Relaxed structures from a DFT study of these cases:
- solid Nb(C9H20N3)(NMe2)4 (C9H20N3 has SMILES CCN=C([N-]C(C)(C)C)N(C)C); molecular crystal, 4 formula units per primitive cell, hypothetical packing copied from the Ta analogue
- gaseous Nb(C9H20N3)(NMe2)4 (C9H20N3 has SMILES CCN=C([N-]C(C)(C)C)N(C)C); 4 formula units per primitive cell, hypothetical packing copied from the Ta analogue

They can include metastable forms, forms that only their symmetry keeps from distorting, and reference structures, such as a clean host or a free molecule. Many lattices were held, and may come from another functional.

The crystal (NbC17H44N7), relaxed in rev-vdW-DF2 with the lattice free:
{"group": "P2_1/c", "cell": {"a": 11.178, "b": 14.419, "c": 16.81, "beta": 121.85}, "sites": [["C", "4e", 0.0222, 0.7148, 0.5], ["C", "4e", 0.0555, 0.1596, 0.0915], ["C", "4e", 0.057, 0.2049, 0.4048], ["C", "4e", 0.0836, 0.6972, 0.9825], ["C", "4e", 0.1194, 0.5855, 0.1904], ["C", "4e", 0.1391, 0.742, 0.252], ["C", "4e", 0.1439, 0.6545, 0.5743], ["C", "4e", 0.1624, 0.0472, 0.9161], ["C", "4e", 0.1787, 0.1258, 0.3377], ["C", "4e", 0.2156, 0.0233, 0.3618], ["C", "4e", 0.2411, 0.1383, 0.8348], ["C", "4e", 0.2769, 0.0858, 0.6077], ["C", "4e", 0.4058, 0.1351, 0.2218], ["C", "4e", 0.4391, 0.6826, 0.5061], ["C", "4e", 0.4413, 0.0355, 0.124], ["C", "4e", 0.4587, 0.6567, 0.9829], ["C", "4e", 0.4997, 0.1593, 0.7016], ["H", "4e", 0.0016, 0.1538, 0.5719], ["H", "4e", 0.0192, 0.6374, 0.3883], ["H", "4e", 0.0514, 0.0553, 0.8571], ["H", "4e", 0.069, 0.545, 0.125], ["H", "4e", 0.0788, 0.1323, 0.2697], ["H", "4e", 0.09, 0.5541, 0.238], ["H", "4e", 0.0969, 0.725, 0.2972], ["H", "4e", 0.1034, 0.5922, 0.5905], ["H", "4e", 0.1059, 0.0973, 0.084], ["H", "4e", 0.1145, 0.6849, 0.7307], ["H", "4e", 0.1315, 0.1529, 0.7764], ["H", "4e", 0.1345, 0.5134, 0.8681], ["H", "4e", 0.1377, 0.2024, 0.1483], ["H", "4e", 0.1445, 0.6561, 0.047], ["H", "4e", 0.1548, 0.7163, 0.9584], ["H", "4e", 0.1617, 0.0385, 0.9808], ["H", "4e", 0.174, 0.0881, 0.5419], ["H", "4e", 0.2025, 0.518, 0.4029], ["H", "4e", 0.2098, 0.6315, 0.5471], ["H", "4e", 0.2111, 0.6936, 0.639], ["H", "4e", 0.226, 0.5116, 0.8072], ["H", "4e", 0.2347, 0.5786, 0.2242], ["H", "4e", 0.2547, 0.7342, 0.2947], ["H", "4e", 0.2598, 0.0811, 0.6669], ["H", "4e", 0.2603, 0.1577, 0.3282], ["H", "4e", 0.2757, 0.0746, 0.8153], ["H", "4e", 0.3082, 0.1961, 0.8389], ["H", "4e", 0.3162, 0.0162, 0.4289], ["H", "4e", 0.3264, 0.6799, 0.4491], ["H", "4e", 0.3307, 0.0204, 0.6085], ["H", "4e", 0.3435, 0.6542, 0.9318], ["H", "4e", 0.3444, 0.0808, 0.2318], ["H", "4e", 0.3693, 0.2032, 0.2297], ["H", "4e", 0.3795, 0.521, 0.6305], ["H", "4e", 0.4357, 0.0273, 0.0572], ["H", "4e", 0.4362, 0.7206, 0.79], ["H", "4e", 0.4412, 0.6988, 0.5716], ["H", "4e", 0.4431, 0.5968, 0.7998], ["H", "4e", 0.4476, 0.5253, 0.3182], ["H", "4e", 0.4749, 0.6363, 0.0519], ["H", "4e", 0.4824, 0.6262, 0.2207], ["H", "4e", 0.4844, 0.6132, 0.5134], ["H", "4e", 0.4906, 0.1045, 0.5373], ["H", "4e", 0.4932, 0.1531, 0.7651], ["N", "4e", 0.0824, 0.6829, 0.1693], ["N", "4e", 0.0828, 0.2388, 0.9753], ["N", "4e", 0.1749, 0.1762, 0.4109], ["N", "4e", 0.2481, 0.126, 0.9228], ["N", "4e", 0.3606, 0.1662, 0.6169], ["N", "4e", 0.3909, 0.1266, 0.1307], ["N", "4e", 0.4854, 0.2485, 0.5139], ["Nb", "4e", 0.3179, 0.2243, 0.0272]]}

A free molecule (17 C, 44 H, 7 N and 1 Nb atoms), relaxed in rev-vdW-DF2:
69
pbc="F F F"
H -1.509 -3.616 0.663
H -3.114 -3.049 1.221
H -2.006 -3.87 2.356
H -1.556 -0.266 3.178
H -2.099 -1.814 3.881
H -3.138 -0.956 2.703
H 2.051 -2.563 -1.894
H 0.464 -2.524 -2.703
H 0.553 -2.405 -0.923
H 2.692 -0.644 -3.375
H 1.676 0.828 -3.347
H 1.053 -0.687 -4.072
H -1.13 1.191 -4.273
H -1.252 -0.199 -3.149
H -2.529 1.057 -3.177
H -1.845 3.386 -2.518
H -0.291 3.602 -1.661
H -0.311 3.325 -3.428
H 4.094 1.562 -0.196
H 3.748 2.11 -1.857
H 3.347 0.434 -1.362
H 2.803 3.404 0.71
H 1.145 3.7 0.099
H 2.559 3.94 -0.97
H -0.202 3.4 2.203
H 0.955 2.041 2.023
H -0.657 1.762 2.737
H -2.141 3.518 0.831
H -2.65 1.869 1.274
H -2.424 2.292 -0.448
H -2.668 -1.661 -2.45
H -4.259 -1.858 -1.673
H -2.877 -2.864 -1.163
H 1.884 -3.051 0.73
H 2.413 -3.159 2.427
H 0.68 -3.283 2.036
H 3.086 -0.867 0.481
H 3.643 -1.018 2.173
H 2.81 0.468 1.628
H 1.06 0.156 3.535
H 2.091 -1.218 4.009
H 0.346 -1.467 3.772
H -3.151 0.186 -0.823
H -3.352 -0.983 0.484
N -1.401 -1.922 1.896
N 1.115 -0.657 -1.946
N -0.695 1.612 -2.244
N 2.039 1.92 -0.614
N -0.632 2.042 0.629
N -1.371 -0.701 -0.226
N 0.479 -0.682 1.003
C -2.048 -3.164 1.507
C -2.085 -1.203 2.961
C 1.042 -2.098 -1.854
C 1.656 -0.266 -3.241
C -1.435 0.879 -3.252
C -0.789 3.044 -2.465
C 3.366 1.477 -1.029
C 2.131 3.305 -0.168
C -0.104 2.322 1.953
C -2.023 2.448 0.561
C -3.172 -1.858 -1.494
C 1.619 -2.782 1.763
C 2.841 -0.628 1.527
C 1.223 -0.923 3.397
C -2.801 -0.794 -0.455
C 1.497 -1.253 1.917
C -0.783 -1.126 0.887
Nb 0.34 0.796 -0.7
